Relaxed point defects in BaHgS2 (Pa-3)

Each is one defect in a periodic cell, named by the atoms that it adds and removes. Nearby atoms may have rearranged, and its site needn't be the most stable one. Unless it was free, the lattice is the bulk crystal's, which may come from another functional.

One Hg vacancy (Ba16Hg15S32, net moment 2 μB), relaxed in r2SCAN+rVV10:
63
Lattice="7.7858 -7.7858 -7.7858 7.7858 7.7858 -7.7858 7.7858 7.7858 7.7858" pbc="T T T"
Ba 11.696 -0.005 -11.683
Ba 15.645 3.856 -11.613
S 14.229 1.326 -10.332
S 10.35 1.341 -9.13
S 16.964 5.273 -9.1
Ba 7.786 0 -7.786
Hg 11.704 0.028 -7.752
Ba 11.674 3.91 -7.791
Hg 15.606 3.918 -7.758
Hg 19.459 7.747 -7.782
Hg 7.782 -3.887 -7.747
Ba 11.642 -3.827 -7.713
S 13.025 6.443 -6.46
S 6.447 -5.247 -6.389
S 13.059 -1.314 -6.394
S 6.46 2.547 -6.443
S 14.227 2.565 -6.445
S 20.819 6.389 -6.447
S 9.1 -1.392 -5.273
S 18.118 2.56 -5.263
S 10.346 2.523 -5.239
S 9.183 6.447 -5.247
S 16.912 6.441 -5.221
S 18.094 10.333 -5.226
Hg 3.893 -3.893 -3.893
Ba 11.613 -0.073 -3.856
Hg 7.758 -0.034 -3.918
Hg 15.533 0.004 -3.899
Hg 3.893 3.893 -3.893
Ba 7.791 3.897 -3.91
Hg 11.679 3.893 -3.893
Ba 15.567 3.889 -3.876
Hg 7.825 7.782 -3.887
Hg 15.599 7.82 -3.868
Ba 11.744 7.859 -3.93
S 5.263 -2.547 -2.56
S 6.445 1.344 -2.565
S 14.174 1.339 -2.538
S 5.239 5.226 -2.523
S 13.012 5.263 -2.547
S 14.258 9.178 -2.513
S 10.299 9.1 -1.392
S 16.91 13.033 -1.397
S 10.332 1.343 -1.326
S 2.538 1.397 -1.339
S 9.13 5.221 -1.341
S 16.897 5.239 -1.343
Ba 11.715 11.613 -0.073
Ba 0 0 0
Hg 3.899 0.039 -0.004
Ba 7.786 0 0
Hg 7.752 3.868 -0.028
Ba 11.683 3.876 0.005
Ba 7.786 7.786 0
Hg 11.654 7.758 -0.034
Hg 15.575 11.673 -0.039
S 6.394 2.513 1.314
S 13.007 6.445 1.344
S 2.377 2.377 2.377
S 9.129 6.46 2.547
Ba 7.713 3.93 3.827
Ba 11.662 7.791 3.897
S 5.409 5.409 5.409
